Relaxed point defects in ScNi4As2 (R-3m)

Each is one defect in a periodic cell, named by the atoms that it adds and removes. Nearby atoms may have rearranged, and its site needn't be the most stable one. Unless it was free, the lattice is the bulk crystal's, which may come from another functional.

One interstitial C atom (As14CNi28Sc7), relaxed in r2SCAN with the lattice free:
50
Lattice="3.9196 4.5033 6.8784 6.1004 -1.0639 -7.0508 -1.8673 5.676 -6.9642" pbc="T T T"
Ni 4.125 4.925 -11.266
Ni 4.738 2.51 -9.943
As 4.197 4.638 -8.787
Ni 6.152 3.554 -7.921
Sc 2.125 5.719 -7.084
Sc 3.805 2.469 -7.04
Sc 6.023 6.029 -7.023
Ni 6.114 1.245 -6.123
As 4.139 0.072 -5.564
As 6.135 3.543 -5.532
As 8.005 7.132 -5.482
As 3.956 6.921 -5.418
As 0.079 6.779 -5.343
As 2.181 3.593 -5.113
Ni 2.297 1.296 -4.945
Ni 0.062 4.564 -4.891
Ni 5.925 8.087 -4.904
Ni 4.3 4.688 -4.781
Ni 7.542 2.033 -4.287
Ni 4.585 2.114 -4.331
Ni 2.178 5.781 -4.067
Ni 6.664 5.769 -4.035
C 8.472 5.156 -3.733
Ni 3.901 0.015 -3.12
Ni 4.253 6.826 -3.15
Ni 5.982 3.568 -2.985
Ni 0.097 6.433 -2.873
Ni 1.442 3.734 -2.814
Ni 1.788 1.151 -2.388
Ni 2.122 7.956 -2.381
Ni 6.025 1.171 -2.32
Ni 3.802 4.499 -2.277
Ni 6.246 7.903 -2.304
As 3.948 2.197 -2.048
As 8.012 2.322 -1.998
Ni 7.992 4.75 -1.982
As 4.196 9.049 -1.899
As 5.82 5.652 -1.798
As 2.007 5.777 -1.579
As 0.074 2.334 -1.407
Sc 2.115 10.056 -0.354
Sc 6.006 3.367 -0.235
Sc 2.36 3.303 -0.126
Sc 4.097 6.979 -0.124
As 4.237 4.631 1.374
Ni 2.106 5.687 1.512
Ni 3.815 2.376 1.967
Ni 4.076 6.695 2.639
Ni 5.724 3.527 2.837
Ni 3.376 4.555 3.567
